Relaxed structures from a DFT study of the aqueous cleavage of the Ge-O bond of Ge(OH)F2-OGe(OH)3 (a cluster model of GeO2) by water; 3 further explicit waters

They can include metastable forms and fragments. Learned potentials proposed many of the starting structures.

The reactants' complex (2 F, 2 Ge, 12 H and 9 O atoms, singlet), relaxed in B3LYP-D4 in a continuum of water:
25
pbc="F F F"
O 0.141 -1.778 -0.622
Ge -1.2 -1.579 0.518
O -1.775 -3.143 1.098
O -2.624 -0.793 -0.149
O -0.582 -0.708 1.96
Ge -0.011 0.909 2.247
O 0.194 2.006 0.913
F 1.451 0.757 3.194
F -1.122 1.674 3.355
O 0.126 0.239 -2.42
O 2.626 -1.124 0.45
O -1.776 1.635 -1.036
O 2.061 1.296 -0.72
H 0.126 -1.088 -1.343
H -1.07 -3.687 1.487
H -2.414 0.116 -0.488
H 0.963 1.741 0.284
H -0.635 0.794 -2.126
H 0.023 0.109 -3.375
H 3.323 -1.66 0.042
H 1.51 0.977 -1.468
H -2.342 2.386 -1.271
H -1.175 1.945 -0.322
H 2.403 0.464 -0.308
H 1.781 -1.489 0.1

The products' complex (2 F, 2 Ge, 12 H and 9 O atoms, singlet), relaxed in B3LYP-D4 in a continuum of water:
25
pbc="F F F"
O 1.61 1.238 1.815
Ge 1.923 1.98 0.245
O 2.965 3.398 0.392
O 2.715 0.685 -0.732
O 0.47 2.584 -0.554
Ge -2.147 -0.349 0.547
O -3.008 0.69 1.719
F -3.643 -0.518 -0.531
F -0.622 -0.199 1.581
O -2.017 -2.137 0.748
O -1.223 0.404 -0.836
O 0.488 -2.967 0.055
O 0.871 -1.011 -1.496
H 0.786 0.697 1.784
H 3.828 3.193 0.788
H 3.164 1.031 -1.523
H -3.928 0.814 1.436
H -0.445 -2.782 0.337
H -2.733 -2.583 0.267
H 0.049 -0.446 -1.305
H -1.81 0.526 -1.602
H 0.463 -3.822 -0.402
H 0.785 -1.845 -0.873
H -0.2 1.864 -0.652
H 1.659 -0.446 -1.208

An intermediate (2 F, 2 Ge, 12 H and 9 O atoms, singlet), relaxed in B3LYP-D4 in a continuum of water:
25
pbc="F F F"
O -0.163 -2.463 0.95
Ge 0.756 -1.795 -0.432
O 2.195 -2.763 -0.788
O -0.466 -1.771 -1.724
O 1.337 -0.189 -0.024
Ge 1.108 1.382 -0.867
O -0.552 2.079 -0.981
F 1.373 2.248 0.766
F 0.797 0.538 -2.505
O -1.776 -0.521 1.763
O -0.273 1.321 2.702
O -2.399 0.075 -0.617
O 2.548 2.225 -1.506
H 0.401 -2.896 1.613
H 1.982 -3.688 -1.001
H -0.196 -1.092 -2.377
H -0.706 2.696 -0.247
H -1.177 -1.311 1.606
H -2.087 -0.241 0.804
H 0.332 1.693 2.018
H -0.777 2.077 3.043
H -1.959 -0.66 -1.094
H -1.814 0.85 -0.806
H -1.181 0.239 2.134
H 2.7 1.966 -2.429

An intermediate (2 F, 2 Ge, 12 H and 9 O atoms, singlet), relaxed in B3LYP-D4 in a continuum of water:
25
pbc="F F F"
O 0.04 -2.044 -0.807
Ge -1.101 -1.545 0.469
O -1.663 -2.991 1.317
O -2.574 -0.817 -0.169
O -0.304 -0.502 1.66
Ge 0.467 1.091 1.671
O -0.165 2.482 0.731
F 2.004 1.099 2.557
F -0.387 1.63 3.185
O 0.353 0.331 -2.188
O 2.613 -1.681 0.223
O -1.851 1.576 -1.265
O 1.617 0.735 0.096
H 0.171 -1.308 -1.453
H -0.948 -3.46 1.777
H -2.398 0.067 -0.583
H -0.703 3.047 1.311
H -0.496 0.83 -2.099
H 0.746 0.582 -3.038
H 3.316 -1.884 -0.414
H 1.149 0.685 -0.793
H -2.458 2.235 -1.632
H -1.326 2.031 -0.564
H 2.109 -0.145 0.175
H 1.787 -2.043 -0.171

An intermediate (2 F, 2 Ge, 12 H and 9 O atoms, singlet), relaxed in B3LYP-D4 in a continuum of water:
25
pbc="F F F"
O 1.146 0.446 -3.458
Ge 1.086 -0.327 -1.858
O 2.699 -0.866 -1.358
O -0.053 -1.686 -2.085
O 0.333 0.702 -0.66
Ge 0.834 1.139 1.045
O 2.509 0.377 1.011
F 0.913 1.526 2.83
F 1.43 2.791 0.6
O -1.009 1.924 1.182
O 0.036 -0.62 1.706
O -1.642 -1.822 0.086
O -2.962 0.567 0.202
H 1.83 1.134 -3.512
H 2.827 -0.512 -0.436
H 0.283 -2.402 -2.649
H 2.672 -0.15 1.808
H -1.782 1.383 0.781
H -1.247 2.142 2.099
H -2.599 -0.343 0.077
H -0.372 -0.552 2.586
H -1.125 -1.941 -0.75
H -1.988 -2.692 0.335
H -0.622 -1.096 1.105
H -3.195 0.878 -0.687

An intermediate (2 F, 2 Ge, 12 H and 9 O atoms, singlet), relaxed in B3LYP-D4 in a continuum of water:
25
pbc="F F F"
O 0.416 -0.951 2.377
Ge 1.174 0.436 1.539
O 1.517 1.609 2.824
O 2.671 -0.077 0.693
O 0.059 1.008 0.343
Ge -0.16 0.725 -1.489
O 0.074 -1.118 -1.262
F -0.118 0.478 -3.312
F -0.057 2.532 -1.782
O -2.004 0.698 -1.406
O -3.173 -0.703 0.527
O -1.113 -2.2 0.635
O 1.944 0.804 -1.727
H 0.999 -1.404 3.009
H 1.932 2.421 2.488
H 3.488 0.113 1.184
H 0.035 -1.581 -2.114
H -0.612 -1.799 -0.214
H -2.365 1.586 -1.55
H -3.971 -1.123 0.17
H 2.416 0.495 -0.908
H -0.569 -1.859 1.406
H -2.003 -1.678 0.658
H 2.233 1.72 -1.876
H -2.811 -0.13 -0.211

An intermediate (2 F, 2 Ge, 12 H and 9 O atoms, singlet), relaxed in B3LYP-D4 in a continuum of water:
25
pbc="F F F"
O -1.624 -0.523 2.346
Ge -0.036 0.214 2.192
O 0.296 1.474 3.385
O 1.325 -0.877 2.362
O -0.064 0.944 0.515
Ge -1.324 0.524 -1.121
O -0.797 -1.229 -1.02
F -2.283 0.347 -2.648
F -1.505 2.335 -1.189
O -2.716 0.296 0.057
O 1.531 -2.071 -0.03
O 2.575 0.069 -1.297
O 0.311 0.817 -2.204
H -2.174 -0.268 1.55
H -0.465 2.059 3.536
H 1.449 -1.424 1.538
H 0.638 -1.847 -0.415
H -1.522 -1.769 -0.67
H -3.207 1.123 0.181
H 1.686 -3.011 -0.203
H 0.711 1.494 0.305
H 3.191 -0.146 -2.014
H 1.23 0.51 -1.841
H 0.403 1.751 -2.463
H 2.37 -0.791 -0.851

An intermediate (2 F, 2 Ge, 12 H and 9 O atoms, singlet), relaxed in B3LYP-D4 in a continuum of water:
25
pbc="F F F"
O -0.084 2.73 0.746
Ge 0.856 1.463 -0.033
O 1.906 0.557 1.05
O 1.961 2.034 -1.283
O -0.355 0.326 -0.788
Ge -2.249 -0.056 -0.393
O -2.442 1.686 -0.045
F -4.014 -0.415 -0.122
F -2.365 -0.591 -2.077
O -1.696 -1.282 0.784
O 3.023 -1.564 -0.388
O 0.848 -1.533 -1.981
O 0.304 -0.848 2.632
H -1.044 2.553 0.58
H 1.355 0.047 1.719
H 1.532 2.624 -1.925
H -3.337 1.883 0.281
H -2.456 -1.738 1.183
H 0.376 -2.376 -1.894
H 2.755 -0.793 0.163
H 3.842 -1.288 -0.828
H 0.113 -0.466 -1.3
H 1.685 -1.632 -1.449
H -0.069 -0.327 3.359
H -0.446 -0.993 2.007

A reactant or product on its own (2 F, 1 Ge, 2 H and 2 O atoms, singlet), relaxed in B3LYP-D4 in a continuum of water:
7
pbc="F F F"
O 0.074 1.596 0.472
Ge -0.074 -0.042 -0.107
O 0.89 -1.049 0.94
F 0.415 -0.191 -1.78
F -1.743 -0.565 -0.167
H -0.445 2.239 -0.043
H 0.883 -1.988 0.685
